Relaxed structures from a DFT study of these cases:
- dicarbonyl(methylcyclopentadienyl)(nitrosyl)molybdenum adsorbed on bare Pt(111)
- the reaction Mo(MeCp)(CO)2(NO) → Mo(MeCp)(CO)2* + NO* (Mo(MeCp)(CO)2(NO) = dicarbonyl(methylcyclopentadienyl)(nitrosyl)molybdenum) on bare Pt(111)
- the reaction Mo(MeCp)(CO)2(NO) → Mo(MeCp)(CO)(NO)* + CO* (Mo(MeCp)(CO)2(NO) = dicarbonyl(methylcyclopentadienyl)(nitrosyl)molybdenum) on bare Pt(111)
- the reaction Mo(MeCp)(CO)2(NO) → C8H6MoNO3* + H* (by C-H scission; Mo(MeCp)(CO)2(NO) = dicarbonyl(methylcyclopentadienyl)(nitrosyl)molybdenum) on bare Pt(111)

They can include metastable forms and reference structures, such as a clean host or a free molecule. Learned potentials proposed many of the starting structures, and made any amorphous part.

A molecule (C8H7MoNO3), relaxed in r2SCAN+rVV10:
20
C8H7MoNO3
Mo 0.293 -1.04 -0.119
C -0.207 0.648 1.488
C -0.243 1.279 0.215
C 0.607 2.425 -0.226
C -1.291 0.675 -0.53
C -1.91 -0.322 0.285
C -1.238 -0.335 1.531
H 0.479 0.888 2.286
H 1.582 2.406 0.259
H 0.122 3.369 0.031
H 0.762 2.415 -1.305
H -1.583 0.946 -1.534
H -2.75 -0.939 0.007
H -1.462 -0.981 2.367
C -0.222 -2.233 -1.609
O -0.568 -2.917 -2.466
C 1.919 -0.521 -1.114
O 2.859 -0.158 -1.671
N 1.16 -2.38 0.745
O 1.69 -3.224 1.359

A slab (C8H7MoNO3Pt64), relaxed in r2SCAN+rVV10 with the first 32 atoms held:
84
Lattice="11.1024 0 0 -5.5512 9.615 0 0 0 27.5" pbc="T T F"
Pt 0 1.602 6
Pt 2.776 1.602 6
Pt 5.551 1.602 6
Pt 8.327 1.602 6
Pt -1.388 4.006 6
Pt 1.388 4.006 6
Pt 4.163 4.006 6
Pt 6.939 4.006 6
Pt -2.776 6.41 6
Pt 0 6.41 6
Pt 2.776 6.41 6
Pt 5.551 6.41 6
Pt -4.163 8.814 6
Pt -1.388 8.814 6
Pt 1.388 8.814 6
Pt 4.163 8.814 6
Pt 1.388 0.801 8.266
Pt 4.163 0.801 8.266
Pt 6.939 0.801 8.266
Pt 9.715 0.801 8.266
Pt 0 3.205 8.266
Pt 2.776 3.205 8.266
Pt 5.551 3.205 8.266
Pt 8.327 3.205 8.266
Pt -1.388 5.609 8.266
Pt 1.388 5.609 8.266
Pt 4.163 5.609 8.266
Pt 6.939 5.609 8.266
Pt -2.776 8.012 8.266
Pt 0 8.012 8.266
Pt 2.776 8.012 8.266
Pt 5.551 8.012 8.266
Pt -0.002 0.002 10.494
Pt 2.778 0.002 10.495
Pt -1.385 2.408 10.496
Pt 1.389 2.436 10.512
Pt 4.161 2.408 10.497
Pt 6.939 2.402 10.501
Pt -2.773 4.813 10.499
Pt 5.547 4.813 10.5
Pt -4.163 7.224 10.484
Pt -1.341 7.201 10.54
Pt 4.117 7.201 10.539
Pt 0.008 9.612 10.502
Pt 2.769 9.611 10.501
Pt 0.009 4.829 10.555
Pt 2.768 4.827 10.556
Pt 1.388 7.186 10.604
Pt 0 1.612 12.783
Pt 2.777 1.613 12.786
Pt 5.555 1.61 12.791
Pt 8.322 1.609 12.789
Pt -1.408 3.979 12.776
Pt 4.183 3.977 12.781
Pt 6.938 4 12.782
Pt -2.821 6.43 12.752
Pt 5.601 6.43 12.751
Pt -4.162 8.845 12.791
Pt 1.388 8.839 12.79
Pt -1.407 8.867 12.775
Pt 4.184 8.867 12.774
Pt 1.387 3.991 12.85
Pt -0.08 6.432 13.003
Pt 2.859 6.432 12.998
C -0.614 6.344 14.901
C 3.409 6.324 14.888
H 1.353 2.588 15.167
H -1.377 3.295 15.317
Mo 1.398 5.794 15.448
O 4.423 6.502 15.455
O -1.622 6.553 15.469
C 1.386 3.396 15.886
H 3.572 3.762 16.111
N 1.407 7.452 16.157
C -1.16 3.537 16.364
C 2.561 3.991 16.416
C 0.254 3.968 16.538
H -1.86 4.301 16.696
O 1.42 8.426 16.805
H -1.333 2.628 16.947
C 2.174 4.933 17.406
C 0.747 4.926 17.47
H 2.838 5.549 17.992
H 0.135 5.533 18.121

A slab (C8H7MoNO3Pt64), relaxed in r2SCAN+rVV10 with the first 32 atoms held:
84
Lattice="11.1024 0 0 -5.5512 9.615 0 0 0 27.5" pbc="T T F"
Pt 0 1.602 6
Pt 2.776 1.602 6
Pt 5.551 1.602 6
Pt 8.327 1.602 6
Pt -1.388 4.006 6
Pt 1.388 4.006 6
Pt 4.163 4.006 6
Pt 6.939 4.006 6
Pt -2.776 6.41 6
Pt 0 6.41 6
Pt 2.776 6.41 6
Pt 5.551 6.41 6
Pt -4.163 8.814 6
Pt -1.388 8.814 6
Pt 1.388 8.814 6
Pt 4.163 8.814 6
Pt 1.388 0.801 8.266
Pt 4.163 0.801 8.266
Pt 6.939 0.801 8.266
Pt 9.715 0.801 8.266
Pt 0 3.205 8.266
Pt 2.776 3.205 8.266
Pt 5.551 3.205 8.266
Pt 8.327 3.205 8.266
Pt -1.388 5.609 8.266
Pt 1.388 5.609 8.266
Pt 4.163 5.609 8.266
Pt 6.939 5.609 8.266
Pt -2.776 8.012 8.266
Pt 0 8.012 8.266
Pt 2.776 8.012 8.266
Pt 5.551 8.012 8.266
Pt 5.535 0.009 10.496
Pt 1.368 2.403 10.498
Pt 4.151 2.427 10.542
Pt 6.926 2.414 10.505
Pt 9.692 2.411 10.497
Pt -0.019 4.817 10.494
Pt 2.781 4.8 10.538
Pt -1.423 7.215 10.523
Pt 1.379 7.214 10.483
Pt -2.792 9.613 10.496
Pt 2.765 9.606 10.497
Pt 5.538 9.607 10.496
Pt -2.798 4.846 10.57
Pt 5.533 4.807 10.572
Pt 4.192 7.193 10.562
Pt 6.926 7.182 10.604
Pt -0.043 1.595 12.793
Pt 2.717 1.582 12.78
Pt 5.525 1.583 12.806
Pt 8.304 1.579 12.794
Pt 6.975 3.936 12.803
Pt -1.395 3.965 12.795
Pt 1.298 4 12.775
Pt 0.012 6.421 12.774
Pt 2.697 6.449 12.778
Pt 1.359 8.826 12.798
Pt 4.115 8.841 12.8
Pt -4.227 8.86 12.783
Pt -1.394 8.868 12.783
Pt 4.032 3.98 12.942
Pt -2.77 6.428 12.962
Pt 5.459 6.418 12.992
C -2.48 6.797 14.731
C 3.766 4.07 14.961
Mo 5.794 4.441 14.987
N 5.467 6.317 15.095
H 7.461 1.936 15.502
O 2.787 3.926 15.595
H 4.845 1.035 15.71
O -2.31 7.025 15.842
O 5.381 7.298 15.766
H -2.456 4.279 16.024
C 7.029 2.749 16.071
C 7.656 3.992 16.346
C 4.779 1.602 16.643
C 5.721 2.758 16.632
H 3.749 1.921 16.785
C 6.741 4.785 17.085
C 5.549 4.035 17.258
H 6.903 5.801 17.411
H 5.046 0.928 17.462
H 4.648 4.37 17.752

A slab (C8H7MoNO3Pt64), relaxed in r2SCAN+rVV10 with the first 32 atoms held:
84
Lattice="11.1024 0 0 -5.5512 9.615 0 0 0 27.5" pbc="T T F"
Pt 0 1.602 6
Pt 2.776 1.602 6
Pt 5.551 1.602 6
Pt 8.327 1.602 6
Pt -1.388 4.006 6
Pt 1.388 4.006 6
Pt 4.163 4.006 6
Pt 6.939 4.006 6
Pt -2.776 6.41 6
Pt 0 6.41 6
Pt 2.776 6.41 6
Pt 5.551 6.41 6
Pt -4.163 8.814 6
Pt -1.388 8.814 6
Pt 1.388 8.814 6
Pt 4.163 8.814 6
Pt 1.388 0.801 8.266
Pt 4.163 0.801 8.266
Pt 6.939 0.801 8.266
Pt 9.715 0.801 8.266
Pt 0 3.205 8.266
Pt 2.776 3.205 8.266
Pt 5.551 3.205 8.266
Pt 8.327 3.205 8.266
Pt -1.388 5.609 8.266
Pt 1.388 5.609 8.266
Pt 4.163 5.609 8.266
Pt 6.939 5.609 8.266
Pt -2.776 8.012 8.266
Pt 0 8.012 8.266
Pt 2.776 8.012 8.266
Pt 5.551 8.012 8.266
Pt 0.005 0.004 10.492
Pt 2.769 0.007 10.495
Pt 8.332 0 10.484
Pt 1.383 2.423 10.502
Pt 4.158 2.414 10.499
Pt 6.943 2.416 10.491
Pt -1.383 2.454 10.52
Pt 2.762 4.815 10.5
Pt 5.548 4.822 10.491
Pt 1.346 7.19 10.518
Pt 4.167 7.219 10.492
Pt -0.009 9.612 10.495
Pt -2.76 4.835 10.587
Pt -0.025 4.824 10.598
Pt -4.121 7.198 10.565
Pt -1.398 7.195 10.594
Pt 8.323 1.6 12.749
Pt 1.431 8.871 12.745
Pt 0.023 1.596 12.771
Pt 2.775 1.629 12.793
Pt 5.541 1.629 12.771
Pt 1.428 4.008 12.81
Pt 4.154 4.024 12.791
Pt 6.882 4.014 12.756
Pt 2.812 6.428 12.767
Pt 5.523 6.432 12.785
Pt 4.184 8.832 12.794
Pt -4.179 8.858 12.798
Pt -1.421 8.882 12.771
Pt -1.379 3.979 12.948
Pt 0.059 6.472 12.958
Pt -2.832 6.453 13.084
C 0.11 7.165 14.782
N -1.802 3.753 14.86
C -3.161 6.353 15.079
O 8.981 2.702 15.345
O 0.763 8.04 15.251
Mo -1.247 5.578 15.409
O 6.952 6.633 15.659
H 2.032 4.609 16.33
H 2.119 6.357 16.583
H -0.317 3.317 17.047
C 1.74 5.423 16.995
C -0.612 4.344 17.206
C 0.261 5.465 17.181
C -1.948 4.803 17.429
C -0.555 6.623 17.397
H -0.199 7.64 17.402
H 8.269 4.189 17.466
C -1.896 6.216 17.555
H -2.745 6.866 17.696
H 2.226 5.259 17.961

A slab (C8H7MoNO3Pt64), relaxed in r2SCAN+rVV10 with the first 32 atoms held:
84
Lattice="11.1024 0 0 -5.5512 9.615 0 0 0 27.5" pbc="T T F"
Pt 0 1.602 6
Pt 2.776 1.602 6
Pt 5.551 1.602 6
Pt 8.327 1.602 6
Pt -1.388 4.006 6
Pt 1.388 4.006 6
Pt 4.163 4.006 6
Pt 6.939 4.006 6
Pt -2.776 6.41 6
Pt 0 6.41 6
Pt 2.776 6.41 6
Pt 5.551 6.41 6
Pt -4.163 8.814 6
Pt -1.388 8.814 6
Pt 1.388 8.814 6
Pt 4.163 8.814 6
Pt 1.388 0.801 8.266
Pt 4.163 0.801 8.266
Pt 6.939 0.801 8.266
Pt 9.715 0.801 8.266
Pt 0 3.205 8.266
Pt 2.776 3.205 8.266
Pt 5.551 3.205 8.266
Pt 8.327 3.205 8.266
Pt -1.388 5.609 8.266
Pt 1.388 5.609 8.266
Pt 4.163 5.609 8.266
Pt 6.939 5.609 8.266
Pt -2.776 8.012 8.266
Pt 0 8.012 8.266
Pt 2.776 8.012 8.266
Pt 5.551 8.012 8.266
Pt 5.539 0.024 10.542
Pt 8.33 0.029 10.5
Pt -1.353 2.415 10.533
Pt 6.935 2.424 10.485
Pt -2.777 4.831 10.486
Pt -0.001 4.832 10.488
Pt 2.778 4.829 10.497
Pt 5.546 4.824 10.493
Pt -4.166 7.245 10.496
Pt 1.39 7.238 10.505
Pt 4.168 7.246 10.505
Pt -1.391 7.258 10.542
Pt 0.016 0.035 10.551
Pt 2.808 0.013 10.625
Pt 1.396 2.398 10.569
Pt 4.12 2.412 10.569
Pt 5.59 1.706 12.789
Pt 8.3 1.666 12.782
Pt -1.421 4.101 12.772
Pt 1.4 4.1 12.769
Pt 4.18 4.095 12.8
Pt 6.932 4.058 12.795
Pt -2.811 6.425 12.781
Pt 0.022 6.42 12.775
Pt 5.541 6.444 12.791
Pt 2.787 6.461 12.796
Pt -4.204 8.776 12.815
Pt 1.443 8.867 12.786
Pt 4.138 8.854 12.814
Pt -0.068 1.715 12.95
Pt 2.786 1.704 12.991
Pt -1.354 8.851 12.964
C -0.845 8.767 14.721
Mo 1.255 0.452 14.995
C -0.094 2.01 14.967
N 2.702 1.683 15.1
H 5.478 7.364 15.522
O -0.708 2.785 15.603
H 3.381 9.16 15.727
O 3.502 2.263 15.766
O -0.555 8.737 15.831
H -3.003 7.523 16.042
C 5.963 8.149 16.087
C -3.75 8.234 16.361
C 5.313 9.285 16.643
C 3.84 9.515 16.654
H 9.146 0.953 16.784
C -3.525 9.427 17.097
C 0.778 0.465 17.267
H 2.986 0.183 17.424
H 3.395 8.955 17.481
H 0.613 1.413 17.758

A slab (C8H7MoNO3Pt64), relaxed in r2SCAN+rVV10 with the first 32 atoms held:
84
Lattice="11.1024 0 0 -5.5512 9.615 0 0 0 27.5" pbc="T T F"
Pt 0 1.602 6
Pt 2.776 1.602 6
Pt 5.551 1.602 6
Pt 8.327 1.602 6
Pt -1.388 4.006 6
Pt 1.388 4.006 6
Pt 4.163 4.006 6
Pt 6.939 4.006 6
Pt -2.776 6.41 6
Pt 0 6.41 6
Pt 2.776 6.41 6
Pt 5.551 6.41 6
Pt -4.163 8.814 6
Pt -1.388 8.814 6
Pt 1.388 8.814 6
Pt 4.163 8.814 6
Pt 1.388 0.801 8.266
Pt 4.163 0.801 8.266
Pt 6.939 0.801 8.266
Pt 9.715 0.801 8.266
Pt 0 3.205 8.266
Pt 2.776 3.205 8.266
Pt 5.551 3.205 8.266
Pt 8.327 3.205 8.266
Pt -1.388 5.609 8.266
Pt 1.388 5.609 8.266
Pt 4.163 5.609 8.266
Pt 6.939 5.609 8.266
Pt -2.776 8.012 8.266
Pt 0 8.012 8.266
Pt 2.776 8.012 8.266
Pt 5.551 8.012 8.266
Pt 5.546 0 10.494
Pt 1.394 2.423 10.541
Pt 4.148 2.433 10.543
Pt 6.921 2.397 10.502
Pt 9.704 2.406 10.519
Pt 0.014 4.803 10.514
Pt 5.508 4.797 10.536
Pt 8.32 4.792 10.51
Pt -1.344 7.189 10.541
Pt 4.133 7.193 10.538
Pt 6.938 7.199 10.481
Pt -2.766 9.609 10.499
Pt 2.773 9.604 10.494
Pt 5.556 9.601 10.482
Pt 2.77 4.816 10.577
Pt 1.404 7.189 10.563
Pt -0.007 1.537 12.775
Pt 2.773 1.53 12.802
Pt 5.529 1.578 12.79
Pt 8.287 1.563 12.787
Pt -1.492 3.942 12.783
Pt 6.893 3.992 12.777
Pt -2.789 6.412 12.771
Pt 5.591 6.429 12.776
Pt -4.15 8.792 12.795
Pt -1.382 8.789 12.799
Pt 1.373 8.833 12.779
Pt 4.185 8.842 12.773
Pt 1.358 3.888 12.864
Pt 0.011 6.391 12.902
Pt 4.153 3.996 12.986
Pt 2.83 6.483 12.999
N 0.404 4.973 14.347
O -0.686 4.408 14.739
C 4.229 4.025 14.986
C 3.097 6.791 15.035
Mo 2.307 4.948 15.283
O 3.545 7.765 15.533
O 5.124 3.586 15.617
H 0.674 2.897 16.692
H -0.182 5.429 16.882
C 1.278 3.748 16.973
C 0.826 5.092 17.067
H 3.315 2.879 17.211
C 2.673 3.746 17.214
C 1.936 5.913 17.359
H 5.232 4.899 17.541
C 3.1 5.094 17.467
H 1.92 6.986 17.474
H 4.64 6.57 17.56
C 4.446 5.556 17.907
H 4.486 5.559 19

A slab (C8H7MoNO3Pt64), relaxed in r2SCAN+rVV10 with the first 32 atoms held:
84
Lattice="11.1024 0 0 -5.5512 9.615 0 0 0 27.5" pbc="T T F"
Pt 0 1.602 6
Pt 2.776 1.602 6
Pt 5.551 1.602 6
Pt 8.327 1.602 6
Pt -1.388 4.006 6
Pt 1.388 4.006 6
Pt 4.163 4.006 6
Pt 6.939 4.006 6
Pt -2.776 6.41 6
Pt 0 6.41 6
Pt 2.776 6.41 6
Pt 5.551 6.41 6
Pt -4.163 8.814 6
Pt -1.388 8.814 6
Pt 1.388 8.814 6
Pt 4.163 8.814 6
Pt 1.388 0.801 8.266
Pt 4.163 0.801 8.266
Pt 6.939 0.801 8.266
Pt 9.715 0.801 8.266
Pt 0 3.205 8.266
Pt 2.776 3.205 8.266
Pt 5.551 3.205 8.266
Pt 8.327 3.205 8.266
Pt -1.388 5.609 8.266
Pt 1.388 5.609 8.266
Pt 4.163 5.609 8.266
Pt 6.939 5.609 8.266
Pt -2.776 8.012 8.266
Pt 0 8.012 8.266
Pt 2.776 8.012 8.266
Pt 5.551 8.012 8.266
Pt 5.559 0.002 10.491
Pt -1.371 2.415 10.507
Pt 1.394 2.428 10.541
Pt 4.175 2.403 10.497
Pt 6.959 2.418 10.497
Pt 5.56 4.817 10.491
Pt -4.133 7.215 10.53
Pt 1.367 7.204 10.546
Pt 4.17 7.212 10.488
Pt -5.503 9.6 10.535
Pt -2.772 9.603 10.519
Pt 2.8 9.614 10.489
Pt 0.009 4.817 10.567
Pt 2.758 4.798 10.552
Pt -2.76 4.852 10.552
Pt -1.366 7.196 10.579
Pt 0.013 1.567 12.79
Pt 2.823 1.603 12.774
Pt 5.586 1.613 12.79
Pt 8.345 1.596 12.79
Pt -1.448 3.967 12.796
Pt 4.223 4.001 12.784
Pt 6.936 3.995 12.795
Pt 5.528 6.388 12.779
Pt 2.833 6.451 12.774
Pt 4.173 8.822 12.793
Pt -1.312 8.869 12.782
Pt 1.431 8.859 12.784
Pt 1.464 3.998 12.934
Pt -4.159 8.83 12.947
Pt -2.791 6.405 12.974
Pt 0.053 6.456 12.994
C -3.379 7.697 14.376
N 1.491 3.964 15.02
Mo -0.315 4.552 14.996
C 0.243 6.553 15.035
H 8.596 2.569 15.491
O 2.401 3.523 15.648
O -3.341 7.725 15.551
O 0.573 7.485 15.668
C 9.202 3.247 16.075
H 7.986 5.122 16.078
C -2.222 4.597 16.383
H -0.075 2.039 16.529
C -0.618 2.969 16.616
C -1.168 5.151 17.167
C -0.167 4.152 17.28
H -1.722 7.218 17.271
H 0.786 4.272 17.775
C -1.175 6.474 17.846
H -0.165 6.837 18.025
H -1.676 6.36 18.812

A slab (C8H7MoNO3Pt64), relaxed in r2SCAN+rVV10 with the first 32 atoms held:
84
Lattice="11.1024 0 0 -5.5512 9.615 0 0 0 27.5" pbc="T T F"
Pt 0 1.602 6
Pt 2.776 1.602 6
Pt 5.551 1.602 6
Pt 8.327 1.602 6
Pt -1.388 4.006 6
Pt 1.388 4.006 6
Pt 4.163 4.006 6
Pt 6.939 4.006 6
Pt -2.776 6.41 6
Pt 0 6.41 6
Pt 2.776 6.41 6
Pt 5.551 6.41 6
Pt -4.163 8.814 6
Pt -1.388 8.814 6
Pt 1.388 8.814 6
Pt 4.163 8.814 6
Pt 1.388 0.801 8.266
Pt 4.163 0.801 8.266
Pt 6.939 0.801 8.266
Pt 9.715 0.801 8.266
Pt 0 3.205 8.266
Pt 2.776 3.205 8.266
Pt 5.551 3.205 8.266
Pt 8.327 3.205 8.266
Pt -1.388 5.609 8.266
Pt 1.388 5.609 8.266
Pt 4.163 5.609 8.266
Pt 6.939 5.609 8.266
Pt -2.776 8.012 8.266
Pt 0 8.012 8.266
Pt 2.776 8.012 8.266
Pt 5.551 8.012 8.266
Pt 0.025 0.003 10.539
Pt 2.752 0.003 10.544
Pt 5.541 0.024 10.489
Pt 8.333 0.024 10.49
Pt -1.388 2.425 10.496
Pt 1.385 2.438 10.497
Pt 4.158 2.425 10.498
Pt 6.936 2.424 10.504
Pt -2.781 4.832 10.499
Pt 5.55 4.831 10.501
Pt 4.129 7.22 10.549
Pt -4.16 7.252 10.534
Pt -0.002 4.84 10.556
Pt 2.773 4.838 10.553
Pt -1.352 7.216 10.551
Pt 1.385 7.221 10.576
Pt -0.033 1.671 12.78
Pt 2.791 1.677 12.778
Pt 5.549 1.66 12.799
Pt 8.312 1.661 12.801
Pt -1.431 4.03 12.806
Pt 1.366 3.979 12.803
Pt 4.188 4.034 12.81
Pt 6.934 4.034 12.804
Pt -2.781 6.406 12.782
Pt 5.564 6.408 12.775
Pt -1.362 8.897 12.776
Pt 1.385 8.916 12.772
Pt 4.138 8.915 12.778
Pt 2.832 6.505 12.937
Pt -0.034 6.482 12.99
Pt -4.164 8.852 12.955
C -4.175 8.799 14.783
Mo 1.496 5.252 14.99
N 2.83 6.593 15.049
C -0.033 6.658 15.011
H 0.691 2.359 15.485
H -1.704 3.709 15.679
O -0.729 7.318 15.693
O 3.612 7.253 15.66
O -4.186 8.78 15.926
H 3.241 3.021 16.02
C 1.016 3.214 16.062
C 2.364 3.56 16.351
C -1.332 4.172 16.597
C 0.158 4.204 16.615
H -1.757 5.172 16.678
C 2.348 4.764 17.103
C 1 5.169 17.261
H -1.695 3.578 17.441
H 3.217 5.311 17.437
H 0.655 6.064 17.756

A slab (C8H7MoNO3Pt64), relaxed in r2SCAN+rVV10 with the first 32 atoms held:
84
Lattice="11.1024 0 0 -5.5512 9.615 0 0 0 27.5" pbc="T T F"
Pt 0 1.602 6
Pt 2.776 1.602 6
Pt 5.551 1.602 6
Pt 8.327 1.602 6
Pt -1.388 4.006 6
Pt 1.388 4.006 6
Pt 4.163 4.006 6
Pt 6.939 4.006 6
Pt -2.776 6.41 6
Pt 0 6.41 6
Pt 2.776 6.41 6
Pt 5.551 6.41 6
Pt -4.163 8.814 6
Pt -1.388 8.814 6
Pt 1.388 8.814 6
Pt 4.163 8.814 6
Pt 1.388 0.801 8.266
Pt 4.163 0.801 8.266
Pt 6.939 0.801 8.266
Pt 9.715 0.801 8.266
Pt 0 3.205 8.266
Pt 2.776 3.205 8.266
Pt 5.551 3.205 8.266
Pt 8.327 3.205 8.266
Pt -1.388 5.609 8.266
Pt 1.388 5.609 8.266
Pt 4.163 5.609 8.266
Pt 6.939 5.609 8.266
Pt -2.776 8.012 8.266
Pt 0 8.012 8.266
Pt 2.776 8.012 8.266
Pt 5.551 8.012 8.266
Pt 0.005 0.004 10.499
Pt 2.774 0.006 10.503
Pt -1.372 2.402 10.498
Pt 1.387 2.441 10.547
Pt 4.144 2.405 10.502
Pt 6.935 2.405 10.492
Pt -2.769 4.811 10.484
Pt 5.54 4.812 10.483
Pt -4.161 7.232 10.487
Pt -1.338 7.192 10.535
Pt 4.115 7.191 10.528
Pt 0.006 9.612 10.495
Pt 2.765 9.609 10.49
Pt 0.028 4.826 10.606
Pt 2.743 4.825 10.612
Pt 1.386 7.188 10.605
Pt -2.808 6.419 12.749
Pt 5.594 6.411 12.742
Pt 4.162 8.867 12.747
Pt -0.049 1.601 12.822
Pt 2.823 1.607 12.829
Pt 5.558 1.612 12.787
Pt 8.305 1.609 12.777
Pt -1.436 3.998 12.751
Pt 4.2 3.999 12.761
Pt 6.931 3.998 12.775
Pt -4.161 8.781 12.83
Pt 1.384 8.849 12.801
Pt -1.385 8.857 12.76
Pt 1.367 3.925 13.023
Pt -0.065 6.458 13.045
Pt 2.857 6.468 13.021
H 1.386 0.765 13.686
H -1.544 3.96 14.911
C 3.407 6.67 14.932
C 1.431 3.801 15.02
C -0.573 6.571 14.976
H 3.64 3.999 15.306
O 4.434 6.927 15.44
Mo 1.441 6.059 15.49
O -1.604 6.774 15.499
C 2.646 4.084 15.729
H -1.187 2.55 15.9
C -1.082 3.638 15.862
C 0.353 4.002 15.968
N 1.414 7.572 16.484
H -1.663 4.085 16.668
C 2.337 4.576 17.023
C 0.925 4.529 17.162
O 1.412 8.467 17.238
H 3.047 4.902 17.767
H 0.362 4.804 18.042

A slab (C8H7MoNO3Pt64), relaxed in r2SCAN+rVV10 with the first 32 atoms held:
84
Lattice="11.1024 0 0 -5.5512 9.615 0 0 0 27.5" pbc="T T F"
Pt 0 1.603 6
Pt 2.776 1.603 6
Pt 5.551 1.603 6
Pt 8.327 1.603 6
Pt -1.388 4.006 6
Pt 1.388 4.006 6
Pt 4.163 4.006 6
Pt 6.939 4.006 6
Pt -2.776 6.41 6
Pt 0 6.41 6
Pt 2.776 6.41 6
Pt 5.551 6.41 6
Pt -4.163 8.814 6
Pt -1.388 8.814 6
Pt 1.388 8.814 6
Pt 4.163 8.814 6
Pt 1.388 0.801 8.266
Pt 4.163 0.801 8.266
Pt 6.939 0.801 8.266
Pt 9.715 0.801 8.266
Pt 0 3.205 8.266
Pt 2.776 3.205 8.266
Pt 5.551 3.205 8.266
Pt 8.327 3.205 8.266
Pt -1.388 5.609 8.266
Pt 1.388 5.609 8.266
Pt 4.163 5.609 8.266
Pt 6.939 5.609 8.266
Pt -2.776 8.012 8.266
Pt 0 8.012 8.266
Pt 2.776 8.012 8.266
Pt 5.551 8.012 8.266
Pt 2.773 0.032 10.543
Pt 8.315 0.016 10.547
Pt 11.066 0.005 10.541
Pt -1.387 2.419 10.492
Pt 1.423 2.408 10.541
Pt 6.903 2.41 10.534
Pt -2.776 4.82 10.495
Pt 0.004 4.818 10.49
Pt 5.547 4.826 10.492
Pt 2.77 4.867 10.531
Pt -4.165 7.239 10.498
Pt -1.39 7.234 10.482
Pt 1.387 7.247 10.54
Pt 4.149 7.24 10.535
Pt 5.576 0.013 10.585
Pt 4.159 2.406 10.561
Pt -0.009 1.654 12.788
Pt 8.339 1.703 12.776
Pt -1.386 4.042 12.796
Pt 1.364 4.056 12.787
Pt 4.166 4.077 12.77
Pt 6.96 4.081 12.785
Pt -2.782 6.442 12.788
Pt -0.054 6.414 12.769
Pt 5.588 6.432 12.777
Pt -4.186 8.841 12.803
Pt -1.422 8.787 12.785
Pt 2.764 6.387 12.903
Pt 1.334 8.883 12.942
Pt 4.219 8.892 12.915
Pt 2.753 1.664 12.993
Pt 5.576 1.707 12.962
N 2.795 8.043 14.1
Mo 4.269 0.414 15
C 2.765 1.779 15.088
C 5.582 1.938 15.107
O 2.814 8.02 15.307
H -2.299 7.269 15.644
O 2.017 2.427 15.72
O 6.237 2.74 15.657
H 0.342 7.637 15.96
C -1.834 8.091 16.172
C -0.437 8.287 16.333
H 7.441 0.177 16.844
C -2.503 9.198 16.751
H -3.571 9.349 16.79
C -0.221 9.497 17.05
C 4.047 0.457 17.289
C 6.641 0.373 17.557
H 3.861 1.393 17.795
H 6.612 1.44 17.769
H 1.331 9.458 18.482

A slab (C8H7MoNO3Pt64), relaxed in r2SCAN+rVV10 with the first 32 atoms held:
84
Lattice="11.1024 0 0 -5.5512 9.615 0 0 0 27.5" pbc="T T F"
Pt 0 1.603 6
Pt 2.776 1.603 6
Pt 5.551 1.603 6
Pt 8.327 1.603 6
Pt -1.388 4.006 6
Pt 1.388 4.006 6
Pt 4.163 4.006 6
Pt 6.939 4.006 6
Pt -2.776 6.41 6
Pt 0 6.41 6
Pt 2.776 6.41 6
Pt 5.551 6.41 6
Pt -4.163 8.814 6
Pt -1.388 8.814 6
Pt 1.388 8.814 6
Pt 4.163 8.814 6
Pt 1.388 0.801 8.266
Pt 4.163 0.801 8.266
Pt 6.939 0.801 8.266
Pt 9.715 0.801 8.266
Pt 0 3.205 8.266
Pt 2.776 3.205 8.266
Pt 5.551 3.205 8.266
Pt 8.327 3.205 8.266
Pt -1.388 5.609 8.266
Pt 1.388 5.609 8.266
Pt 4.163 5.609 8.266
Pt 6.939 5.609 8.266
Pt -2.776 8.012 8.266
Pt 0 8.012 8.266
Pt 2.776 8.012 8.266
Pt 5.551 8.012 8.266
Pt 1.368 2.413 10.496
Pt 4.152 2.404 10.497
Pt 6.934 2.428 10.544
Pt 9.698 2.413 10.51
Pt 2.767 4.82 10.487
Pt 5.568 4.802 10.547
Pt -0.018 4.853 10.546
Pt 1.36 7.218 10.529
Pt 4.16 7.215 10.487
Pt -2.781 9.613 10.495
Pt -0.005 9.604 10.521
Pt 2.727 9.603 10.539
Pt 5.529 9.613 10.492
Pt 8.32 4.816 10.572
Pt -4.141 7.202 10.551
Pt -1.412 7.2 10.576
Pt -0.015 1.589 12.795
Pt 2.744 1.608 12.789
Pt 5.505 1.608 12.774
Pt 8.317 1.575 12.803
Pt -1.315 3.96 12.801
Pt 1.394 3.997 12.779
Pt 4.102 4.004 12.78
Pt 2.798 6.398 12.777
Pt 5.495 6.457 12.777
Pt 4.151 8.823 12.796
Pt -4.201 8.853 12.788
Pt -1.46 8.868 12.798
Pt 6.854 4.002 12.927
Pt 0.017 6.407 12.95
Pt -2.825 6.444 13.005
Pt 1.386 8.838 12.953
C 0.441 7.778 14.346
N 6.782 4.035 14.997
Mo -2.472 4.477 14.999
C -2.911 6.509 15.041
H 1.246 3.81 15.234
O 0.313 7.831 15.515
O 5.823 3.715 15.628
O -3.131 7.43 15.735
H -0.832 2.043 15.809
H 1.129 5.45 15.91
C 0.915 4.4 16.099
C -1.224 2.94 16.269
C -0.52 4.171 16.403
C 8.58 3.094 16.823
H 7.812 2.336 16.864
H 1.514 4.077 16.956
C -1.419 5.103 16.992
H -1.193 6.14 17.193
C 8.456 4.44 17.276
H 7.577 4.887 17.716
